Relaxed crystal structures

Rb2KRhF6 (Fm-3m), relaxed in r2SCAN:
{"group": "Fm-3m", "cell": {"a": 8.903}, "sites": [["Rb", "8c", 0.25, 0.25, 0.25], ["K", "4a", 0, 0, 0], ["Rh", "4b", 0.5, 0.5, 0.5], ["F", "24e", 0.2776, 0, 0]]}

Cs2RbRhF6 (Fm-3m), relaxed in r2SCAN:
{"group": "Fm-3m", "cell": {"a": 9.251}, "sites": [["Cs", "8c", 0.25, 0.25, 0.25], ["Rb", "4a", 0, 0, 0], ["Rh", "4b", 0.5, 0.5, 0.5], ["F", "24e", 0.2853, 0, 0]]}

Cs3RhF6 (Fm-3m), relaxed in r2SCAN:
{"group": "Fm-3m", "cell": {"a": 9.499}, "sites": [["Cs", "8c", 0.25, 0.25, 0.25], ["Cs", "4a", 0, 0, 0], ["Rh", "4b", 0.5, 0.5, 0.5], ["F", "24e", 0.2911, 0, 0]]}

Cs3RhF6 (C2/m), relaxed in r2SCAN:
{"group": "C2/m", "cell": {"a": 11.406, "b": 6.526, "c": 6.896, "beta": 123.85}, "sites": [["Cs", "2a", 0, 0, 0], ["Cs", "4i", 0.2406, 0, 0.7353], ["Rh", "2d", 0, 0.5, 0.5], ["F", "4i", 0.2983, 0, 0.2324], ["F", "8j", 0.0401, 0.285, 0.34]]}

Cs2PdF7 (I4/mmm), relaxed in r2SCAN:
{"group": "I4/mmm", "cell": {"a": 6.637, "c": 8.491}, "sites": [["Cs", "4d", 0, 0.5, 0.25], ["Pd", "2a", 0, 0, 0], ["F", "2b", 0, 0, 0.5], ["F", "4e", 0, 0, 0.2265], ["F", "8h", 0.2041, 0.2041, 0]]}

Cs2HgRhF6 (Fm-3m), relaxed in r2SCAN:
{"group": "Fm-3m", "cell": {"a": 9.008}, "sites": [["Cs", "8c", 0.25, 0.25, 0.25], ["Hg", "4a", 0, 0, 0], ["Rh", "4b", 0.5, 0.5, 0.5], ["F", "24e", 0.2762, 0, 0]]}
